Relaxed surfaces of SrHfB2O6 (R-3)

Miller indices refer to the conventional cell with roughly a = 5.0 Å, c = 16.3 Å. A slab's termination, or an adsorbate's site, needn't be the most stable one. Unless it was free, the lattice is the bulk crystal's, which may come from another functional.

A (01-12) slab (6 B, 3 Hf, 18 O and 3 Sr atoms), relaxed in r2SCAN:
30
Lattice="5.0332 0 0 0 6.2476 0 0 0 29.1283" pbc="T T F"
O 1.173 5.433 9.291
B 4.864 5.363 9.507
O 4.009 0.212 9.598
O 4.218 4.188 9.863
Hf 2.613 5.305 10.675
Sr 5.013 2.102 10.822
O 2.073 3.449 11.465
O 1.134 0.038 11.859
O 3.813 5.97 12.319
B 0.108 5.783 12.629
B 2.513 2.929 12.67
O 3.859 2.84 12.91
O 1.615 2.44 13.58
O 0.443 5.142 13.8
Sr 2.517 0.165 14.564
Hf 0 3.289 14.564
O 4.59 1.436 15.329
O 3.418 4.138 15.549
O 1.174 3.738 16.218
B 4.925 0.795 16.499
B 2.521 3.649 16.458
O 1.22 0.608 16.809
O 3.899 0.293 17.269
O 2.96 3.129 17.663
Sr 0.02 4.476 18.307
Hf 2.42 1.273 18.453
O 0.815 2.39 19.266
O 1.024 0.118 19.531
B 0.169 1.215 19.621
O 3.86 1.145 19.837

A (10-14) slab (8 B, 4 Hf, 24 O and 4 Sr atoms), relaxed in r2SCAN:
40
Lattice="5.0332 0 0 0 8.0228 0 0 0 26.4213" pbc="T T F"
O 4.752 7.476 8.013
O 1.092 3.81 8.062
B 0.091 0.614 8.527
O 1.459 0.972 8.615
O 3.795 4.278 8.551
Sr 2.495 6.631 8.623
B 0.112 4.441 8.775
Hf 2.548 2.666 8.892
O 4.221 1.52 9.14
O 0.526 5.285 9.794
O 2.09 2.866 10.809
O 3.418 6.86 11.065
O 1.176 7.449 11.616
Sr 4.978 1.655 11.66
B 2.544 3.859 11.686
Hf 0.018 5.73 11.693
O 3.892 3.997 11.831
B 2.53 7.593 11.819
O 1.651 4.602 12.392
O 2.99 0.501 12.713
O 4.56 6.072 13.708
O 0.866 1.971 14.029
O 3.658 2.575 14.59
B 5.02 7.002 14.603
Hf 2.499 0.842 14.728
B 5.006 2.714 14.735
Sr 2.572 4.918 14.762
O 1.341 7.146 14.805
O 4.132 7.735 15.356
O 0.427 3.707 15.612
O 1.991 1.288 16.628
O 3.329 5.053 17.281
Hf 5.002 3.907 17.529
B 2.405 2.132 17.646
O 1.057 5.601 17.806
Sr 0.022 7.965 17.798
O 3.755 2.295 17.87
B 2.425 5.959 17.894
O 1.425 2.763 18.359
O 2.798 7.119 18.409

A (0001) slab (12 B, 6 Hf, 36 O and 6 Sr atoms), relaxed in r2SCAN:
60
Lattice="5.0332 0 0 0 8.7178 0 0 0 31.992" pbc="T T F"
Sr 0.016 8.669 8.406
O 2.366 8.668 8.968
O 4.049 1.967 9.124
O 1.28 2.457 9.063
B 0.003 2.924 9.174
B 2.51 7.314 9.236
O 4.719 4.215 9.324
O 1.397 6.559 9.288
O 3.778 6.857 9.324
Hf 2.506 1.57 10.386
Hf 5.021 5.739 10.527
O 0.84 1.021 11.516
O 3.628 0.248 11.585
B 4.977 8.699 11.649
O 2.971 3.052 11.701
B 2.521 4.355 11.737
O 1.176 4.597 11.781
O 3.416 5.38 11.799
O 0.386 7.418 11.81
Sr 5.027 2.872 13.24
Sr 2.537 7.281 13.218
O 1.585 0.427 14.721
O 3.842 1.165 14.749
O 2.069 2.756 14.744
B 2.499 1.453 14.766
O 4.167 4.739 14.786
O 1.365 5.582 14.776
B 0.008 5.801 14.808
O 4.554 7.085 14.819
Hf 0 0 15.996
Hf 2.517 4.359 15.996
O 0.479 1.633 17.173
B 5.026 2.917 17.184
O 3.669 3.136 17.216
O 0.866 3.979 17.206
O 2.964 5.961 17.248
B 2.534 7.265 17.226
O 1.191 7.552 17.243
O 3.448 8.291 17.271
Sr 2.496 1.436 18.774
Sr 0.006 5.845 18.752
O 4.647 1.3 20.182
O 1.617 3.337 20.193
O 3.857 4.12 20.211
B 0.057 0.019 20.343
B 2.512 4.363 20.255
O 2.062 5.666 20.291
O 1.405 8.47 20.407
O 4.193 7.697 20.476
Hf 0.012 2.979 21.465
Hf 2.527 7.147 21.606
O 1.255 1.861 22.668
O 3.636 2.159 22.704
O 0.315 4.503 22.668
B 2.524 1.403 22.756
B 5.03 5.793 22.818
O 3.753 6.26 22.929
O 0.984 6.751 22.868
O 2.668 0.05 23.024
Sr 5.018 0.048 23.585

A (10-17) slab (20 B, 10 Hf, 60 O and 10 Sr atoms), relaxed in r2SCAN:
100
Lattice="10.0664 0 0 -2.5166 11.5772 0 0 0 25.8116" pbc="T T F"
O -1.213 8.807 7.9
O 6.311 8.619 7.961
O 1.172 8.671 7.958
Sr 7.611 10.848 8.07
B 0.026 9.322 8.238
O 3.958 8.64 8.414
O 8.762 5.635 8.487
B 5.176 9.22 8.453
O 4.977 4.29 8.846
O -0.003 10.572 8.838
O 1.16 5.826 8.875
Hf 2.416 7.547 9
Hf 7.689 7.456 9.008
O 5.364 10.499 8.987
B -0.165 6.145 9.078
B 5.007 5.54 9.303
O 6.213 6.188 9.599
O 3.835 6.201 9.684
O 0.871 0.936 9.759
Sr 7.288 3.805 9.75
O -0.483 7.201 9.934
O 5.962 1.042 9.971
Sr 2.677 3.962 9.955
O 8.685 1.59 10.057
B -0.043 1.853 10.233
O 3.665 1.621 10.299
B 5.007 1.842 10.514
O 7.143 8.539 10.674
Hf -0.022 11.542 10.65
Hf 4.985 11.561 10.719
O 0.38 3.034 10.789
O 2.217 8.309 10.803
B 2.553 9.604 11.174
O 5.411 2.911 11.29
B 7.547 9.726 11.261
O 3.854 9.923 11.388
O -1.184 9.971 11.399
O 1.547 10.473 11.467
O 6.632 10.653 11.684
O 8.355 4.782 11.896
Sr 4.992 7.552 11.86
O 1.212 5.462 12.23
Sr 0.002 7.803 12.167
O 3.454 4.712 12.26
O 2.113 0.787 12.532
O 7.086 0.813 12.605
O 6.167 5.403 12.606
B 2.519 5.647 12.626
B 7.521 5.64 12.587
Hf -0.03 3.838 12.687
Hf 5.063 3.731 13.124
B 2.514 1.922 13.186
B 7.578 1.93 13.225
O 8.933 2.166 13.206
O 8.014 6.756 13.207
O 2.92 6.783 13.28
O 3.821 2.107 13.581
O 1.579 2.858 13.552
Sr 2.514 11.344 13.645
O 6.745 2.787 13.916
Sr 0.041 0.018 13.952
O 5.951 8.494 14.128
O 0.969 8.674 14.344
O -1.337 9.224 14.424
O 3.701 9.176 14.412
O -0.378 4.659 14.522
B 5.036 9.421 14.551
B -0.036 9.543 14.638
O 4.654 4.535 15.023
O 0.299 10.838 15.009
Hf 7.598 7.586 15.093
O 5.44 10.608 15.137
Hf 2.538 7.605 15.162
B 0.026 5.727 15.298
O 1.368 5.949 15.512
B 5.076 5.716 15.578
O 6.415 5.979 15.754
O -0.929 6.528 15.84
O 5.516 0.369 15.878
Sr 2.357 3.607 15.857
O 1.199 1.368 16.127
Sr 7.811 3.764 16.062
O 4.162 6.634 16.052
O 8.887 1.382 16.212
B 0.026 2.03 16.509
B 5.198 1.424 16.734
Hf 2.618 0.022 16.812
Hf 7.41 0.113 16.804
O 7.219 8.647 16.824
O 3.873 1.744 16.937
O 0.056 3.279 16.965
O 2.52 8.574 16.974
O 6.337 1.935 17.324
B 7.407 9.927 17.359
O -1.441 10.506 17.398
B 2.491 9.825 17.573
Sr 4.972 8.298 17.742
O 3.729 10.34 17.911
O 1.344 10.476 17.854
O 6.272 10.528 17.851
